Relaxed surfaces of Cd3IrO6 (R-3)

Miller indices refer to the conventional cell with roughly a = 9.2 Å, c = 10.9 Å. A slab's termination, or an adsorbate's site, needn't be the most stable one. Unless it was free, the lattice is the bulk crystal's, which may come from another functional.

A (11-20) slab (18 Cd, 6 Ir and 36 O atoms, net moment 2 μB), relaxed in r2SCAN with the first 23 atoms held:
60
Lattice="6.4393 0 0 -0.1444 9.0542 0 0 0 28.0175" pbc="T T F"
O 2.643 8.091 11.67
O 5.861 3.453 11.769
Cd 3.556 3.628 11.894
O 2.742 1.596 12.31
Cd 0.318 1.403 12.43
O 6.037 6.183 12.357
O 4.897 9.051 12.647
O 1.757 4.682 12.699
Ir 3.22 0 13.288
Ir -0.072 4.527 13.288
O 1.398 0.004 13.928
O 4.537 4.373 13.876
Cd 5.977 7.651 14.145
O 0.258 2.871 14.218
O 3.553 7.459 14.265
Cd 2.739 5.426 14.681
O 0.434 5.601 14.806
O 3.652 0.963 14.905
Cd 4.776 2.78 15.538
Cd 1.591 1.747 15.615
O 2.715 3.564 16.249
O 5.788 7.98 16.347
Cd 3.484 8.155 16.473
O 5.633 7.725 7.184
O 2.407 5.947 7.562
Cd 3.462 7.777 7.6
Cd 0.21 5.846 7.743
O 5.96 1.371 7.759
O 4.632 4.404 7.795
O 1.632 8.892 8.115
O 1.346 3.925 8.599
Ir 6.27 8.889 8.601
Ir 3.091 4.501 8.683
O 4.412 8.801 9.353
Cd 5.93 2.835 9.499
O 0.064 7.12 9.612
O 3.7 2.942 9.774
Cd 2.77 0.919 10.018
O 0.525 0.94 10.202
O 3.304 5.472 10.225
Cd 4.707 7.339 10.991
Cd 1.43 6.423 11.13
O 6.197 1.713 16.856
O 2.635 6.104 16.941
Cd 0.222 5.924 17.012
O 4.99 4.474 17.21
O 1.816 0.083 17.349
Ir 6.416 0.081 17.835
Ir 3.169 4.474 17.905
O 4.582 0.07 18.295
O 1.311 4.553 18.629
Cd 6.036 3.11 18.702
O 3.641 2.876 18.817
O 0.005 7.4 18.865
Cd 2.72 0.97 19.373
O 0.418 1.132 19.368
O 3.72 5.5 19.403
Cd 1.789 6.599 19.726
Cd 4.639 7.499 19.962
O 2.817 8.25 20.628

A (11-20) slab (18 Cd, 6 Ir and 36 O atoms), relaxed in r2SCAN with the first 22 atoms held:
60
Lattice="6.4393 0 0 -0.1444 9.0542 0 0 0 28.0393" pbc="T T F"
Cd 4.704 7.307 11.692
Cd 1.519 6.274 11.769
O 2.643 8.091 12.402
O 5.861 3.453 12.501
Cd 3.556 3.628 12.627
O 2.742 1.596 13.042
O 6.037 6.183 13.089
Cd 0.318 1.403 13.162
O 1.757 4.682 13.431
O 4.897 9.051 13.38
Ir 3.22 0 14.02
Ir -0.072 4.527 14.02
O 4.537 4.373 14.608
O 1.398 0.004 14.66
Cd 5.977 7.651 14.878
O 0.258 2.871 14.95
O 3.553 7.459 14.997
Cd 2.739 5.426 15.413
O 0.434 5.601 15.538
O 3.652 0.963 15.637
Cd 1.591 1.747 16.347
Cd 4.776 2.78 16.271
O 3.182 3.444 7.742
Cd 1.552 2.234 7.933
O 5.764 7.929 7.963
O 2.577 6.045 8.276
Cd 3.548 7.892 8.376
O 6.063 1.574 8.489
Cd 0.397 6.019 8.54
O 1.902 0.139 8.779
O 5.046 4.851 8.968
Ir 3.251 4.509 9.288
Ir -0.105 9.023 9.423
O 1.368 4.183 9.617
O 4.512 8.907 10.11
Cd 5.98 3.091 10.289
O 3.724 2.963 10.431
O 0.243 7.388 10.391
Cd 2.854 0.937 10.843
O 0.571 1.077 10.927
O 3.401 5.539 10.974
O 2.894 3.515 17.065
O 5.724 7.977 17.112
Cd 3.441 8.117 17.196
O 6.052 1.666 17.649
O 2.571 6.091 17.608
Cd 0.315 5.964 17.75
O 1.783 0.147 17.929
O 4.927 4.871 18.423
Ir 6.399 0.031 18.617
Ir 3.044 4.545 18.751
O 1.249 4.203 19.072
O 4.392 8.916 19.26
Cd 5.898 3.035 19.5
O 0.232 7.48 19.55
Cd 2.747 1.162 19.663
O 3.718 3.009 19.763
O 0.531 1.125 20.077
Cd 4.743 6.82 20.106
O 3.112 5.61 20.297

A (01-12) slab (18 Cd, 6 Ir and 36 O atoms), relaxed in r2SCAN:
60
Lattice="6.4393 0 0 0 9.1574 0 0 0 26.9281" pbc="T T F"
O 3.555 3.505 7.392
O 0.11 7.949 7.371
Cd 4.764 6.772 7.495
O 5.709 1.345 7.611
Cd 5.888 3.393 7.932
O 2.745 6.085 7.925
Cd 3.477 1.403 8.127
O 4.381 8.588 8.778
Ir 6.284 9.109 8.792
O 1.652 0.552 8.918
Ir 3.052 4.516 8.911
O 4.989 5.095 8.938
O 1.243 3.899 8.982
Cd 2.607 7.75 9.824
O 3.481 2.914 9.949
O 0.33 7.666 10.053
O 5.966 1.006 10.427
Cd 0.219 5.47 10.395
O 2.634 5.558 10.501
Cd 1.437 2.184 10.721
Cd 4.655 2.308 11.733
O 0.117 3.659 11.799
O 3.419 8.193 11.856
Cd 5.921 8.357 12.009
O 5.717 6.119 12.419
O 2.564 1.624 12.527
Cd 3.418 5.968 12.554
O 4.394 3.987 13.314
O 4.847 0.622 13.418
Ir 3.003 0 13.464
Ir 6.223 4.579 13.464
O 1.159 8.535 13.51
O 1.613 5.17 13.614
Cd 2.588 3.189 14.374
O 3.442 7.534 14.401
O 0.289 3.038 14.509
Cd 0.085 0.801 14.919
O 2.587 0.964 15.072
O 5.889 5.499 15.129
Cd 1.351 6.85 15.195
Cd 4.57 6.973 16.207
O 3.372 3.599 16.427
Cd 5.787 3.688 16.533
O 0.04 8.152 16.501
O 5.676 1.492 16.875
O 2.525 6.243 16.979
Cd 3.399 1.408 17.104
O 4.763 5.258 17.946
O 1.017 4.062 17.99
Ir 2.954 4.641 18.017
O 4.355 8.605 18.01
Ir 6.162 0.049 18.136
O 1.626 0.57 18.15
Cd 2.529 7.755 18.801
O 3.261 3.072 19.003
Cd 0.118 5.764 18.996
O 0.297 7.812 19.317
Cd 1.242 2.386 19.433
O 2.451 5.652 19.536
O 5.897 1.208 19.557

A (21-31) slab (24 Cd, 8 Ir and 48 O atoms, net moment 2.3 μB), relaxed in r2SCAN with the first 30 atoms held:
80
Lattice="6.4393 0 0 -0.2166 14.3323 0 0 0 25.6198" pbc="T T F"
Ir 3.147 1.364 10.69
Cd 4.632 9.032 10.819
Cd 2.594 11.813 10.851
O 0.29 11.94 11.026
O 3.409 13.872 11.107
Cd 5.833 14.093 11.055
O 1.325 1.163 11.298
O 1.685 5.989 11.628
O 2.571 9.549 11.743
O 5.965 7.521 11.784
Ir 6.295 5.654 12.137
O 3.58 1.76 12.531
O 0.186 3.788 12.489
O 4.465 5.32 12.645
O 4.825 10.145 12.975
Cd 0.101 11.547 13.218
O 2.525 11.768 13.166
O 5.644 13.701 13.247
Cd 3.34 13.827 13.422
Cd 1.519 2.276 13.454
Ir 3.003 9.944 13.583
Cd 4.704 3.28 13.711
Cd 2.667 6.061 13.744
O 0.362 6.187 13.919
Cd 5.905 8.341 13.948
O 3.481 8.12 13.999
O 1.181 9.743 14.191
O 1.757 0.236 14.521
O 2.643 3.796 14.635
O 6.037 1.768 14.676
O 4.728 7.11 7.094
O 2.338 8.708 7.261
O 1.273 6.379 7.403
Cd 0.131 8.583 7.449
O 5.656 10.807 7.508
Ir 3.015 6.905 7.79
O 0.153 2.97 8.004
Cd 2.296 3.309 8.023
Cd 5.835 5.137 7.976
Cd 3.396 10.358 7.96
Cd 5.355 1.116 8.187
O 3.613 4.994 8.199
Cd 1.689 13.789 8.422
O 3.066 1.159 8.542
O 1.697 11.684 8.639
O 6 13.436 8.804
Ir 6.225 11.377 9.202
O 3.196 7.307 9.569
O 0.035 9.416 9.56
O 4.365 11.023 9.804
O 5.017 1.656 10.272
O 2.609 3.164 10.272
O 5.832 5.182 10.283
Cd 0.268 3.058 10.381
Cd 3.518 5.155 10.558
Cd 1.385 8.112 10.739
Ir 6.145 14.224 15.066
O 3.491 10.435 15.315
O -0.006 12.349 15.422
O 4.334 14.045 15.484
O 4.878 4.263 15.792
O 2.335 5.967 15.965
Cd 0.105 5.654 16.084
Cd 3.175 7.94 16.343
O 5.537 7.639 16.381
Ir 2.968 4.102 16.506
Cd 1.61 11.147 16.486
Cd 2.675 0.288 16.749
O 0.374 0.419 16.83
Cd 5.812 2.443 16.793
Cd 4.642 11.813 16.824
O 3.495 2.318 16.888
O 1.165 3.792 16.921
O 1.237 8.911 16.884
O 2.812 12.654 17.415
O 4.243 9.315 17.666
Ir 6.027 8.845 17.766
O 6.269 10.677 17.807
O 3.554 4.877 17.913
O 6.28 8.111 19.258

A (12-32) slab (24 Cd, 8 Ir and 48 O atoms, net moment 1.2 μB), relaxed in r2SCAN with the first 32 atoms held:
80
Lattice="9.0553 0 0 -0.1027 11.1943 0 0 0 24.7062" pbc="T T F"
Cd 7.129 0.826 10.402
Ir 4.322 3.661 10.388
Cd 1.516 6.496 10.373
Ir 4.271 9.258 10.388
O 5.874 8.198 10.579
O 5.984 2.725 10.674
O 3.256 2.117 10.833
O 3.315 7.677 10.952
Cd 1.192 3.155 11.159
O 8.831 4.988 11.163
O 8.622 10.537 11.184
Cd 7.894 8.345 11.511
Cd 5.176 6.425 11.897
Cd 2.925 0.421 12.249
O 4.448 4.233 12.225
O 4.238 9.782 12.246
O 0.699 7.093 12.457
O 0.861 1.459 12.576
O 7.189 0.851 12.735
O 7.196 6.572 12.829
Cd 6.044 2.75 13.006
Ir 8.799 5.512 13.021
Cd 2.498 8.274 13.036
Ir 8.747 11.109 13.021
O 1.346 4.452 13.213
O 1.353 10.173 13.308
O 7.681 9.566 13.466
O 7.843 3.932 13.585
O 4.304 1.242 13.796
O 4.094 6.792 13.818
Cd 5.617 10.603 13.793
Cd 3.366 4.599 14.145
O 0.187 7.509 6.194
O 8.109 1.377 6.337
O 1.193 2.857 6.854
O 6.88 7.984 7.366
Ir 0.153 1.545 7.65
Ir 8.618 7.061 7.72
O 1.626 0.484 7.881
Cd 2.226 4.295 7.983
O 7.543 5.617 7.955
Cd 6.492 9.875 8.104
O 1.2 6.125 8.247
Cd 5.443 6.859 8.512
O 8.196 0.066 8.565
O 4.141 3.131 8.561
O 4.201 8.721 8.603
Cd 3.648 0.949 8.917
O 8.82 2.548 9.158
O 8.908 8.049 9.299
Cd 0.779 10.068 9.363
Cd 7.395 4.256 9.701
O 5.266 10.873 9.651
O 5.393 5.252 9.911
O 2.623 4.584 10.181
O 2.711 10.417 10.214
Cd 0.645 2.7 14.602
O 8.896 0.499 14.872
O 8.808 6.081 14.889
Cd 7.612 7.998 15.024
O 5.379 3.185 15.183
O 5.56 8.707 15.198
O 2.833 8.493 15.303
O 2.711 2.89 15.375
Ir 4.135 1.708 15.679
Cd 7.226 4.631 15.692
Ir 4.336 7.335 15.681
Cd 1.229 10.195 15.685
O 5.662 0.374 15.955
O 5.658 6.02 16.147
O 3.044 0.24 16.208
Cd 7.346 1.512 16.247
O 3.036 5.845 16.17
Cd 1.265 6.992 16.294
O 8.544 3.147 16.44
O 0.016 8.641 16.497
Cd 4.439 9.997 16.939
Cd 4.326 4.381 17.065
O 4.376 2.31 17.456
O 4.289 7.962 17.453

A (11-23) slab (24 Cd, 8 Ir and 48 O atoms, net moment 2.6 μB), relaxed in r2SCAN with the first 30 atoms held:
80
Lattice="6.4393 0 0 0.0722 14.4629 0 0 0 25.8879" pbc="T T F"
O 1.613 0.608 10.932
O 2.597 10.641 10.99
Cd 2.667 12.956 11.019
Cd 4.632 7.204 11.104
O 0.362 12.782 11.146
O 2.571 6.284 11.627
O 0.114 8.429 11.604
O 1.181 3.837 11.838
Ir 3.003 4.446 12.035
O 4.825 5.055 12.232
O 3.435 2.609 12.443
O 5.892 0.463 12.465
O 5.716 10.574 12.923
Cd 1.374 1.689 12.965
O 4.393 8.284 13.137
Cd 3.412 10.399 13.05
O 3.481 12.715 13.08
Cd 5.905 12.768 13.3
Ir 6.223 8.795 13.468
Cd 0.101 4.822 13.635
O 1.613 9.305 13.799
O 2.525 4.875 13.856
Cd 2.594 7.19 13.885
Cd 4.56 1.438 13.97
O 0.29 7.016 14.013
O 2.499 0.518 14.493
O 0.042 2.664 14.47
O 1.181 12.534 14.704
Ir 3.003 13.143 14.901
O 4.825 13.752 15.098
O 6.173 7.425 6.812
O 0.227 4.231 7.23
O 4.332 5.664 7.247
O 3.776 9.614 7.312
Cd 3.248 7.539 7.355
Ir 6.22 5.867 7.708
Cd 5.94 9.445 7.745
O 2.627 2.251 8.043
Cd 0.656 1.706 8.144
Cd 2.861 4.34 8.081
O 1.694 6.244 8.191
Cd 4.919 12.77 8.542
O 2.864 11.94 8.653
O 0.12 14.14 8.694
O 1.308 9.496 8.909
Ir 3.155 10.169 9.134
O 5.06 10.72 9.365
O 5.941 6.06 9.539
O 3.578 8.339 9.603
O 5.743 1.92 9.912
Cd 3.393 1.729 10.05
Cd 1.466 7.419 10.12
O 3.508 4.042 10.234
O 4.43 14.12 10.307
Ir 6.216 0.095 10.604
Cd 5.846 3.976 10.553
Cd 0.303 10.558 10.812
O 5.854 9.156 15.29
O 3.378 11.244 15.301
Cd 3.503 4.326 15.692
O 5.679 4.752 15.72
Cd 1.271 10.514 15.87
O 3.442 6.741 16.009
O 4.426 2.31 16.067
Cd 5.813 6.992 16.116
Ir 6.293 2.861 16.382
Cd 0.067 13.468 16.579
Cd 2.67 1.261 16.747
O 2.622 13.518 16.702
O 0.43 1.137 16.796
O 1.792 3.391 16.772
Cd 4.643 10.375 16.862
O 1.132 6.882 17.348
O 6.37 11.502 17.272
O 2.355 9.242 17.495
Ir 2.928 7.554 17.582
O 4.67 8.225 17.707
O 5.907 3.572 17.981
Cd 1.217 4.944 18.226
O 2.984 6.451 18.971

A (21-34) slab (36 Cd, 12 Ir and 72 O atoms, net moment 1.5 μB), relaxed in r2SCAN with the first 40 atoms held:
120
Lattice="6.4393 0 0 0.1444 20.4306 0 0 0 25.5945" pbc="T T F"
Cd 4.704 11.162 11.248
Cd 0.246 14.559 11.391
O 4.537 18.057 11.383
O 1.253 7.726 11.502
O 5.861 20.354 11.493
O 2.643 10.178 11.636
O 2.669 14.581 11.617
Cd 3.556 20.163 11.594
O 5.965 4.297 11.651
Ir 3.075 8.301 11.783
Ir 6.367 18.516 11.783
O 3.481 2.021 11.948
O 3.508 6.424 11.929
O 0.186 12.306 11.915
Cd 2.739 16.869 11.971
O 4.897 8.877 12.063
O 0.434 16.679 12.073
Cd 5.905 2.043 12.174
O 1.757 18.975 12.182
Cd 1.447 5.44 12.317
Cd 4.632 5.051 13.277
Cd 0.174 8.448 13.42
O 4.465 11.947 13.413
O 1.181 1.615 13.531
O 5.788 14.243 13.522
O 2.597 8.47 13.646
Cd 3.484 14.053 13.624
O 2.571 4.067 13.666
O 6.037 18.617 13.68
Ir 3.003 2.19 13.812
Ir 6.295 12.406 13.812
O 0.114 6.195 13.944
O 3.435 0.314 13.958
Cd 2.667 10.759 14
O 3.553 16.341 13.977
O 4.825 2.766 14.092
O 0.362 10.568 14.102
O 1.685 12.865 14.211
Cd 5.977 16.363 14.203
Cd 1.519 19.76 14.346
O 3.027 1.067 6.547
O 4.433 10.112 7.271
O 5.884 12.204 7.4
Cd 5.08 2.563 7.473
O 2.618 6.719 7.465
Cd 0.591 6.255 7.554
Cd 3.442 12.086 7.613
O 1.482 19.622 7.645
O 6.251 16.33 7.674
O 0.054 4.128 7.765
O 0.119 8.549 7.84
Ir 6.212 10.409 7.808
O 3.826 18.651 7.782
Cd 2.756 8.77 7.898
O 1.693 10.729 7.899
O 3.586 14.223 7.9
Ir 3.217 20.334 7.852
Cd 6.095 14.284 8.02
O 4.863 0.612 8.197
Cd 1.537 17.437 8.16
Cd 4.912 17.135 9.169
O 4.331 3.746 9.286
Cd 3.392 5.922 9.347
Cd 0.167 0.149 9.351
O 5.681 6.066 9.396
O 2.529 0.496 9.523
O 1.336 13.816 9.472
O 2.811 16.317 9.582
Ir 6.187 4.231 9.723
O 6.148 10.389 9.676
Ir 3.161 14.412 9.739
O 3.563 8.201 9.929
O 3.568 12.472 9.899
O 0.308 18.375 9.933
O 0.318 2.393 9.953
Cd 2.575 2.755 10.149
O 1.593 4.78 10.095
O 4.975 14.87 10.056
Cd 5.955 8.099 10.165
Cd 1.561 11.6 10.33
Cd 4.662 19.322 15.265
Cd 0.124 2.392 15.43
Cd 3.504 7.736 15.446
O 4.486 5.711 15.5
O 1.247 16.052 15.538
O 5.76 8.099 15.642
O 2.516 2.29 15.665
O 5.915 12.547 15.662
O 2.655 18.45 15.695
O 6.369 0.103 15.919
Ir 6.331 6.26 15.871
Ir 3.062 16.51 15.856
O 3.412 14.605 16.013
O 3.549 9.995 16.071
O 4.886 17.106 16.123
O 0.398 4.426 16.198
Cd 2.686 4.569 16.248
Cd 5.912 10.342 16.243
O 1.748 6.745 16.308
Cd 1.311 13.787 16.425
O 1.215 9.879 17.397
Cd 4.685 13.485 17.434
Cd 0.127 16.638 17.574
Cd 3.323 1.721 17.697
Ir 3.005 10.588 17.743
O 2.637 16.699 17.694
O 4.53 20.193 17.695
Ir 6.306 0.082 17.787
O 5.96 1.943 17.755
O 6.025 6.363 17.829
O 2.397 12.271 17.812
O 4.741 11.3 17.949
O 6.411 14.592 17.92
Cd 5.488 4.236 18.041
Cd 2.781 18.836 17.982
O 3.461 3.773 18.13
Cd 0.999 7.928 18.121
O 0.339 18.718 18.194
O 1.645 0.379 18.323
O 3.051 9.424 19.047
